Relaxed structures from a DFT study of As on N's site at the threading mixed (a+c) dislocation in GaN (P63mc)

They can include metastable forms and reference structures, such as a clean host or a free molecule. Learned potentials proposed many of the starting structures, and made any amorphous part.

The defect in the dipole's cell (AsGa336N335), relaxed in r2SCAN:
672
Lattice="19.2073 -19.3712 2.4399 18.9034 19.3712 -3.2153 0 0 10.3674" pbc="T T T"
N 21.718 9.212 -1.764
N 16.981 11.992 -1.833
N 23.355 11.989 -1.777
N 20.195 11.979 -1.731
N 15.633 14.845 -1.687
Ga 13.693 10.132 -1.56
N 18.819 14.763 -1.599
N 21.973 14.758 -1.606
Ga 28.041 7.444 -1.504
Ga 26.455 10.158 -1.364
N 20.677 17.541 -1.392
N 17.517 17.588 -1.379
Ga 16.905 10.114 -1.258
Ga 15.376 12.948 -1.268
Ga 24.914 7.421 -1.198
Ga 23.309 10.154 -1.167
Ga 24.954 12.912 -1.17
Ga 26.616 4.714 -1.129
Ga 18.549 7.349 -1.134
Ga 21.758 7.386 -1.08
Ga 20.127 10.128 -1.131
Ga 18.607 12.895 -1.089
Ga 21.799 12.903 -1.064
Ga 20.327 4.615 -0.915
Ga 23.501 4.651 -0.942
Ga 17.273 15.712 -0.927
Ga 20.428 15.677 -0.893
Ga 28.584 2.082 -0.8
Ga 25.43 1.928 -0.71
Ga 19.139 18.466 -0.667
Ga 35.384 1.025 -0.583
Ga 32.208 1.263 -0.589
Ga 19.125 1.827 -0.632
Ga 22.279 1.871 -0.645
Ga 30.311 -0.531 -0.494
Ga 24.169 -0.879 -0.352
Ga 27.282 -0.759 -0.379
N 32.564 4.782 -0.363
N 7.086 4.638 -0.279
Ga 12.85 0.54 -0.126
Ga 34.171 3.793 -0.096
N 10.359 4.574 -0.113
N 8.856 7.384 -0.074
Ga 9.892 0.842 0.037
Ga 29.152 -3.386 0.109
Ga 3.595 0.925 0.073
Ga 6.75 0.914 0.052
N 10.512 10.186 0.069
N 12.118 7.317 0.214
Ga 16.772 -3.799 0.309
Ga 5.453 3.697 0.271
Ga 8.661 3.664 0.334
N 29.553 4.794 0.271
N 13.724 4.405 0.406
Ga 7.205 6.464 0.449
N 27.979 7.467 0.436
N 13.738 10.146 0.417
Ga 11.931 3.574 0.559
Ga 10.426 6.41 0.635
N 15.333 7.275 0.594
N 26.409 10.18 0.58
Ga 31.269 -6.436 0.725
N 12.199 -4.777 0.726
Ga 31.187 4.074 0.726
N 24.891 7.416 0.748
N 16.926 10.12 0.71
N 15.405 12.966 0.702
Ga 15.387 -6.59 0.83
N 26.589 4.689 0.813
N 18.566 7.331 0.829
N 20.124 10.134 0.826
N 23.284 10.165 0.783
N 24.906 12.945 0.778
N 10.643 -7.443 0.888
N 17.122 4.505 0.925
Ga 29.605 6.6 0.888
N 21.759 7.375 0.874
Ga 12.077 9.197 0.855
N 18.597 12.918 0.872
N 21.769 12.929 0.889
N 20.353 4.584 1.045
N 23.512 4.626 1.009
Ga 13.674 6.286 1.018
N 17.212 15.741 1.03
Ga 13.838 -9.274 1.074
N 33.59 -1.563 1.098
Ga 28.02 9.269 1.066
Ga 13.745 11.996 1.079
N 20.376 15.712 1.059
N 7.559 -7.393 1.245
Ga 13.839 -4.063 1.185
N 25.466 1.887 1.248
N 28.636 2.007 1.15
Ga 15.289 9.158 1.199
Ga 12.274 -6.588 1.336
N 9.236 -4.671 1.274
N 32.24 1.345 1.349
N 16 1.642 1.346
N 19.151 1.784 1.326
N 22.31 1.839 1.312
Ga 26.501 6.53 1.316
Ga 24.884 9.245 1.349
N 19.085 18.504 1.287
Ga 33.36 -3.433 1.382
N 30.296 -0.533 1.431
N 35.396 1.074 1.374
Ga 28.191 3.835 1.405
Ga 16.954 6.396 1.407
Ga 18.519 9.196 1.418
Ga 16.962 11.973 1.388
Ga 10.692 -9.245 1.504
N 6.187 -4.612 1.511
Ga 23.369 6.48 1.521
Ga 21.724 9.222 1.466
Ga 20.18 11.972 1.496
Ga 23.356 11.988 1.458
Ga 15.559 14.796 1.482
N 11.207 -1.988 1.566
N 21.047 -0.96 1.643
N 24.195 -0.915 1.601
N 27.312 -0.813 1.569
Ga 15.591 3.515 1.578
Ga 20.189 6.45 1.552
Ga 18.77 14.745 1.613
Ga 21.945 14.745 1.624
N 8.076 -1.851 1.694
N 14.755 -1.364 1.699
N 17.881 -1.053 1.712
Ga 18.8 3.654 1.74
Ga 25.125 3.741 1.676
Ga 9.17 -6.508 1.787
N 4.927 -1.831 1.781
Ga 35.226 -0.798 1.814
N 12.829 0.569 1.802
Ga 21.986 3.701 1.763
N 34.143 3.874 1.837
Ga 20.643 17.52 1.835
Ga 17.479 17.551 1.848
Ga 10.837 -3.825 1.854
N 22.963 -3.707 1.909
N 26.113 -3.667 1.915
Ga 32.12 -0.577 1.912
N 19.834 -3.747 2.001
N 29.216 -3.473 2.015
N 3.616 0.947 2.028
N 6.773 0.941 2.005
N 9.906 0.883 1.988
Ga 23.944 0.957 2.025
Ga 27.124 1.056 1.971
Ga 30.348 1.457 2.024
N 23.08 -14.723 2.131
N 24.782 -6.465 2.133
Ga 7.787 -3.709 2.147
Ga 17.655 0.834 2.096
Ga 20.785 0.914 2.065
N 19.916 -14.71 2.206
N 24.824 -11.974 2.244
N 23.254 -9.231 2.244
N 21.597 -6.49 2.167
N 16.749 -3.882 2.244
Ga 14.649 0.579 2.245
Ga 33.856 2.022 2.154
N 5.475 3.719 2.228
N 21.629 -11.98 2.269
N 26.471 -9.209 2.293
N 28.025 -6.407 2.262
Ga 4.669 -3.69 2.278
Ga 25.833 -1.783 2.327
Ga 28.981 -1.631 2.314
N 8.691 3.699 2.297
N 16.788 -14.652 2.403
N 18.471 -11.968 2.438
N 20.081 -9.25 2.352
N 18.455 -6.54 2.361
Ga 19.527 -1.882 2.424
Ga 22.676 -1.836 2.355
Ga 12.879 -1.402 2.406
Ga 9.719 -1.002 2.392
N 7.222 6.477 2.408
Ga 16.377 -2.036 2.526
Ga 3.386 -0.917 2.517
Ga 6.545 -0.928 2.466
N 11.966 3.599 2.518
N 31.065 3.761 2.541
Ga 19.642 -18.434 2.559
N 16.927 -9.259 2.618
Ga 24.584 -4.588 2.622
N 10.461 6.427 2.601
Ga 21.489 -15.676 2.74
N 31.375 -6.37 2.711
Ga 21.443 -4.625 2.665
Ga 27.8 -4.491 2.699
Ga 11.568 1.702 2.717
Ga 8.397 1.819 2.732
Ga 5.23 1.852 2.726
N 15.33 -11.938 2.76
Ga 23.21 -7.377 2.818
N 15.328 -6.561 2.768
Ga 18.361 -4.687 2.846
Ga 2.071 1.855 2.758
N 29.542 6.536 2.826
N 12.112 9.193 2.829
Ga 18.354 -15.654 2.861
Ga 20.063 -12.912 2.949
Ga 23.221 -12.907 2.853
Ga 21.685 -10.154 2.931
Ga 24.86 -10.13 2.895
Ga 20.068 -7.414 2.938
Ga 26.412 -7.334 2.855
Ga 7.101 4.608 2.944
Ga 32.67 4.686 2.885
Ga 28.067 -10.125 3.014
N 13.78 -9.243 3.014
N 13.718 -3.776 3.001
N 13.735 6.298 2.996
N 27.97 9.238 3.006
N 13.735 12.056 3.043
Ga 18.542 -10.163 3.118
Ga 29.641 -7.291 3.096
Ga 10.363 4.531 3.101
Ga 8.836 7.361 3.143
Ga 16.936 -12.882 3.189
N 12.199 -11.898 3.206
Ga 16.955 -7.443 3.23
N 15.312 9.171 3.171
N 12.21 -6.529 3.275
Ga 15.305 -4.724 3.324
N 33.219 -3.537 3.323
N 28.094 3.738 3.345
N 26.446 6.484 3.259
N 24.856 9.228 3.295
Ga 10.452 10.148 3.282
N 10.634 -9.21 3.444
N 16.978 6.382 3.373
Ga 12.077 7.295 3.424
N 18.53 9.197 3.38
N 21.717 9.212 3.419
N 16.972 12.001 3.356
N 23.354 11.99 3.407
N 15.604 14.849 3.449
Ga 15.406 -10.146 3.451
Ga 31.593 -4.586 3.489
N 15.534 3.523 3.518
Ga 29.695 4.741 3.516
N 20.178 6.429 3.509
N 23.336 6.448 3.471
N 20.192 11.98 3.453
Ga 13.826 -12.804 3.605
N 25.062 3.684 3.622
Ga 13.756 4.419 3.641
Ga 13.678 10.158 3.638
N 18.812 14.763 3.572
N 21.97 14.758 3.575
Ga 13.833 -7.449 3.671
N 9.108 -6.465 3.73
N 18.76 3.624 3.698
N 21.938 3.659 3.716
Ga 28.04 7.444 3.68
N 10.738 -3.738 3.789
N 35.156 -0.801 3.761
N 32.096 -0.587 3.848
Ga 15.296 7.289 3.806
Ga 26.455 10.158 3.819
N 20.672 17.542 3.79
N 17.505 17.589 3.809
Ga 12.262 -10.111 3.875
N 27.072 0.983 3.932
Ga 16.901 10.119 3.927
Ga 15.359 12.956 3.92
Ga 12.349 -4.731 3.973
N 17.608 0.792 4.045
N 20.735 0.865 4.018
N 23.887 0.903 3.981
N 30.29 1.335 3.967
Ga 18.548 7.351 4.05
Ga 24.914 7.42 3.986
Ga 23.308 10.154 4.016
Ga 24.953 12.912 4.013
Ga 10.709 -7.421 4.133
N 7.716 -3.658 4.091
N 33.848 2.087 4.103
Ga 17.078 4.557 4.138
Ga 26.617 4.712 4.056
Ga 21.758 7.386 4.104
Ga 20.126 10.129 4.053
Ga 18.605 12.895 4.098
Ga 21.799 12.903 4.12
N 4.61 -3.649 4.227
N 14.612 0.551 4.178
Ga 23.503 4.648 4.242
N 22.63 -1.888 4.309
N 25.793 -1.841 4.286
N 28.949 -1.746 4.281
Ga 33.503 -1.708 4.287
N 12.824 -1.324 4.34
Ga 20.328 4.615 4.269
Ga 17.298 15.714 4.279
Ga 20.431 15.677 4.289
N 19.478 -1.937 4.378
N 6.485 -0.88 4.421
N 9.658 -0.948 4.35
Ga 28.59 2.079 4.385
N 19.659 -18.408 4.515
Ga 7.585 -7.391 4.486
Ga 9.265 -4.695 4.519
N 16.375 -2.115 4.475
N 3.33 -0.876 4.47
Ga 22.284 1.87 4.539
Ga 25.442 1.916 4.475
Ga 19.138 18.469 4.521
N 21.395 -4.668 4.615
N 24.563 -4.629 4.579
Ga 35.361 0.995 4.591
Ga 32.206 1.252 4.59
Ga 15.978 1.718 4.568
Ga 19.127 1.827 4.552
N 21.503 -15.655 4.693
Ga 6.177 -4.626 4.748
N 27.782 -4.576 4.67
Ga 30.318 -0.535 4.698
N 11.505 1.789 4.674
N 2.02 1.894 4.71
N 5.186 1.892 4.679
N 8.357 1.868 4.688
N 18.355 -15.623 4.809
N 23.226 -12.893 4.807
N 23.183 -7.396 4.772
N 26.398 -7.363 4.818
N 18.284 -4.745 4.789
Ga 11.154 -2.074 4.8
Ga 24.184 -0.884 4.829
Ga 27.321 -0.804 4.805
N 32.569 4.781 4.821
N 20.053 -12.897 4.897
N 21.666 -10.154 4.88
N 24.858 -10.133 4.851
N 20.02 -7.435 4.884
Ga 8.044 -1.883 4.921
Ga 14.727 -1.282 4.938
Ga 17.864 -0.992 4.935
Ga 21.03 -0.921 4.87
N 7.083 4.635 4.905
N 28.077 -10.142 4.978
Ga 4.896 -1.852 5.01
N 16.906 -12.859 5.13
N 18.505 -10.164 5.062
N 29.635 -7.364 5.05
Ga 22.954 -3.675 5.138
Ga 26.123 -3.632 5.138
Ga 12.85 0.54 5.057
Ga 34.171 3.785 5.086
N 10.359 4.574 5.071
N 8.851 7.377 5.109
N 16.885 -7.475 5.172
Ga 19.827 -3.708 5.235
Ga 29.342 -3.563 5.231
Ga 9.891 0.842 5.221
Ga 6.748 0.914 5.235
Ga 18.128 -17.48 5.278
N 15.186 -4.816 5.26
N 31.062 -4.526 5.273
Ga 3.59 0.924 5.257
N 10.494 10.165 5.254
Ga 23.112 -14.75 5.361
Ga 19.964 -14.746 5.442
N 15.349 -10.163 5.392
Ga 21.595 -6.464 5.399
Ga 24.762 -6.438 5.357
N 12.118 7.321 5.398
N 13.759 -12.844 5.544
Ga 21.656 -11.99 5.504
Ga 24.83 -11.983 5.471
Ga 23.257 -9.22 5.474
Ga 26.449 -9.205 5.514
Ga 27.969 -6.396 5.475
Ga 16.773 -3.798 5.492
Ga 5.45 3.695 5.455
Ga 8.66 3.664 5.518
N 29.551 4.794 5.454
Ga 16.86 -14.703 5.643
Ga 20.106 -9.24 5.589
N 13.758 -7.485 5.611
Ga 18.477 -6.512 5.602
N 13.724 4.408 5.59
Ga 7.201 6.46 5.633
N 27.979 7.466 5.619
N 13.716 10.196 5.608
Ga 18.522 -11.986 5.677
Ga 11.931 3.575 5.743
N 12.199 -10.141 5.813
Ga 31.202 -6.421 5.809
Ga 10.426 6.41 5.818
N 15.327 7.289 5.778
N 26.409 10.18 5.763
Ga 16.975 -9.269 5.86
N 12.199 -4.777 5.91
Ga 31.188 4.08 5.905
N 24.891 7.415 5.932
N 16.922 10.128 5.892
N 15.39 12.996 5.888
Ga 15.396 -11.974 6.002
Ga 15.387 -6.589 6.013
N 26.591 4.687 5.997
N 18.564 7.334 6.012
Ga 12.076 9.203 6.038
N 20.123 10.131 6.009
N 23.285 10.163 5.966
N 24.908 12.944 5.962
N 10.643 -7.443 6.072
N 17.12 4.509 6.108
Ga 29.604 6.6 6.072
N 21.759 7.374 6.057
N 18.599 12.916 6.056
N 21.771 12.927 6.073
N 33.553 -1.559 6.231
N 20.353 4.584 6.228
N 23.514 4.624 6.193
Ga 13.673 6.29 6.201
Ga 28.02 9.269 6.249
N 17.294 15.739 6.227
N 20.406 15.713 6.241
Ga 13.838 -9.273 6.258
N 28.643 2.003 6.337
Ga 13.682 12.093 6.254
Ga 12.268 -11.937 6.45
N 7.558 -7.393 6.428
Ga 13.839 -4.063 6.368
N 25.473 1.881 6.432
Ga 15.276 9.182 6.377
Ga 12.274 -6.588 6.52
N 9.236 -4.671 6.458
N 35.39 1.076 6.546
N 32.242 1.339 6.531
N 16 1.643 6.529
N 19.152 1.785 6.51
N 22.312 1.838 6.495
Ga 26.502 6.529 6.499
Ga 24.884 9.244 6.532
N 19.107 18.512 6.471
N 30.309 -0.547 6.625
Ga 28.192 3.833 6.589
Ga 16.95 6.403 6.589
Ga 18.515 9.199 6.602
Ga 16.949 11.982 6.566
Ga 23.358 11.985 6.641
Ga 10.691 -9.245 6.687
N 6.186 -4.612 6.694
N 11.207 -1.988 6.749
Ga 20.188 6.451 6.735
Ga 23.37 6.479 6.705
Ga 21.724 9.221 6.65
Ga 20.181 11.968 6.679
Ga 15.62 14.816 6.718
Ga 33.584 -3.362 6.753
N 21.05 -0.96 6.826
N 24.202 -0.917 6.783
N 27.325 -0.838 6.751
Ga 15.592 3.516 6.762
Ga 18.814 14.74 6.81
Ga 21.962 14.743 6.809
N 8.075 -1.851 6.877
N 14.756 -1.363 6.883
N 17.883 -1.053 6.896
Ga 18.8 3.656 6.923
Ga 21.987 3.701 6.946
Ga 25.127 3.738 6.858
Ga 9.17 -6.508 6.971
Ga 10.837 -3.825 7.038
N 4.925 -1.831 6.964
Ga 35.22 -0.786 7.002
N 12.83 0.569 6.986
N 34.143 3.873 7.02
Ga 20.656 17.521 7.02
Ga 17.5 17.559 7.027
N 22.974 -3.706 7.092
N 26.142 -3.664 7.098
Ga 32.123 -0.573 7.121
Ga 27.131 1.048 7.148
N 18.072 -17.445 7.229
N 19.839 -3.747 7.185
N 29.317 -3.547 7.202
N 3.615 0.947 7.211
N 6.772 0.941 7.189
N 9.905 0.883 7.171
Ga 20.786 0.915 7.248
Ga 23.946 0.957 7.209
Ga 30.359 1.477 7.216
N 23.077 -14.725 7.315
N 24.781 -6.464 7.316
Ga 7.787 -3.709 7.33
Ga 17.656 0.834 7.279
Ga 33.856 2.022 7.341
N 19.91 -14.716 7.39
N 24.822 -11.976 7.428
N 23.253 -9.231 7.427
N 21.597 -6.489 7.351
N 28.01 -6.417 7.444
N 16.751 -3.881 7.428
Ga 14.65 0.58 7.429
N 5.475 3.719 7.412
N 21.627 -11.982 7.453
N 20.08 -9.25 7.535
N 26.466 -9.213 7.477
N 18.456 -6.54 7.545
Ga 4.669 -3.69 7.461
Ga 22.679 -1.835 7.538
Ga 25.831 -1.78 7.517
Ga 28.986 -1.631 7.471
N 8.691 3.699 7.48
N 16.785 -14.657 7.586
N 18.47 -11.97 7.621
Ga 19.529 -1.881 7.607
Ga 12.88 -1.401 7.589
Ga 9.718 -1.002 7.575
Ga 6.545 -0.928 7.65
N 7.223 6.479 7.592
Ga 19.634 -18.44 7.743
Ga 16.378 -2.035 7.709
Ga 3.385 -0.917 7.701
N 11.966 3.598 7.701
N 31.064 3.756 7.719
N 16.927 -9.259 7.802
N 31.254 -6.375 7.758
Ga 21.448 -4.625 7.848
Ga 24.592 -4.588 7.802
N 10.461 6.426 7.784
Ga 21.485 -15.679 7.924
N 15.331 -11.938 7.944
Ga 27.766 -4.517 7.879
Ga 30.919 -4.449 7.944
Ga 11.568 1.702 7.9
Ga 8.396 1.819 7.916
Ga 2.07 1.856 7.942
Ga 5.23 1.853 7.909
Ga 18.347 -15.665 8.043
Ga 23.218 -12.909 8.037
Ga 23.209 -7.377 8.003
Ga 26.402 -7.342 8.045
N 15.329 -6.561 7.951
Ga 18.364 -4.686 8.029
N 29.543 6.535 8.01
N 12.115 9.185 8.011
Ga 20.061 -12.915 8.133
Ga 21.684 -10.155 8.114
Ga 24.855 -10.133 8.079
Ga 20.069 -7.413 8.122
Ga 7.102 4.609 8.128
Ga 32.669 4.683 8.069
Ga 28.057 -10.138 8.201
N 13.781 -9.243 8.197
N 13.719 -3.776 8.184
N 13.736 6.295 8.18
N 27.971 9.238 8.19
N 13.753 12.02 8.235
Ga 18.542 -10.164 8.302
Ga 29.622 -7.326 8.278
Ga 10.362 4.53 8.284
Ga 8.838 7.364 8.328
N 15.325 9.157 8.349
Ga 16.936 -12.885 8.373
N 12.2 -11.899 8.39
Ga 16.955 -7.443 8.414
N 26.446 6.485 8.443
N 12.211 -6.529 8.459
Ga 15.306 -4.723 8.507
N 28.095 3.742 8.527
N 24.856 9.228 8.478
Ga 10.461 10.153 8.468
Ga 15.407 -10.146 8.635
N 10.635 -9.211 8.628
N 33.545 -3.332 8.564
N 16.982 6.377 8.555
Ga 12.077 7.29 8.607
N 18.534 9.194 8.563
N 15.535 3.522 8.702
Ga 29.696 4.741 8.7
N 20.179 6.428 8.692
N 23.336 6.449 8.654
Ga 13.828 -12.804 8.789
N 25.059 3.69 8.803
Ga 13.755 4.416 8.824
Ga 13.834 -7.449 8.855
N 9.109 -6.466 8.913
N 35.211 -0.734 8.946
N 18.76 3.623 8.881
N 21.937 3.66 8.899
N 10.74 -3.739 8.972
Ga 15.3 7.282 8.987
Ga 12.263 -10.112 9.058
N 32.116 -0.573 9.054
N 27.053 1.006 9.105
Ga 12.351 -4.731 9.157
N 17.607 0.792 9.228
N 20.731 0.865 9.2
N 23.88 0.906 9.164
N 30.289 1.344 9.151
Ga 10.71 -7.422 9.316
N 7.721 -3.658 9.275
N 33.854 2.098 9.291
Ga 17.079 4.555 9.322
N 4.621 -3.649 9.41
N 28.884 -1.672 9.413
N 14.612 0.551 9.361
N 22.621 -1.888 9.492
N 25.774 -1.833 9.47
Ga 33.578 -1.645 9.499
N 12.824 -1.324 9.524
N 9.659 -0.948 9.534
N 19.474 -1.937 9.561
N 6.489 -0.88 9.604
N 19.656 -18.407 9.698
Ga 7.586 -7.392 9.67
Ga 9.268 -4.696 9.703
N 16.374 -2.116 9.659
N 3.339 -0.874 9.653
N 21.389 -4.67 9.798
N 24.545 -4.631 9.756
N 27.746 -4.558 9.829
Ga 15.977 1.718 9.752
N 21.502 -15.655 9.876
Ga 6.183 -4.627 9.932
N 11.505 1.789 9.858
N 2.028 1.898 9.894
N 5.189 1.894 9.863
N 8.358 1.868 9.871
N 18.353 -15.623 9.99
N 23.227 -12.892 9.991
N 24.861 -10.13 10.036
N 23.186 -7.396 9.956
N 26.412 -7.354 10.007
N 18.282 -4.746 9.972
Ga 11.155 -2.075 9.984
N 20.052 -12.897 10.081
N 21.667 -10.154 10.064
N 20.02 -7.436 10.068
Ga 8.046 -1.884 10.105
Ga 14.727 -1.283 10.121
Ga 17.862 -0.992 10.119
Ga 21.024 -0.921 10.054
N 18.505 -10.164 10.245
N 28.082 -10.138 10.164
Ga 4.902 -1.852 10.194
N 16.905 -12.86 10.313
N 29.673 -7.347 10.257
As 31.39 -4.178 10.297
Ga 22.943 -3.675 10.323
Ga 26.086 -3.627 10.332
N 16.884 -7.476 10.356
N 15.185 -4.817 10.444
Ga 19.823 -3.709 10.419
Ga 18.126 -17.479 10.461
Ga 23.112 -14.749 10.545
Ga 24.765 -6.436 10.543
Ga 19.963 -14.746 10.625
N 15.349 -10.164 10.575
Ga 21.596 -6.464 10.583
N 13.759 -12.846 10.728
Ga 21.657 -11.99 10.687
Ga 24.831 -11.981 10.655
Ga 23.258 -9.219 10.658
Ga 26.454 -9.199 10.7
Ga 27.99 -6.375 10.667
Ga 16.86 -14.703 10.828
Ga 20.106 -9.241 10.773
N 13.758 -7.485 10.794
Ga 18.477 -6.512 10.786
Ga 18.522 -11.986 10.861
N 12.199 -10.142 10.997
Ga 16.975 -9.27 11.044
Ga 15.396 -11.975 11.186
Ga 12.269 -11.937 11.634
N 18.09 -17.425 12.412
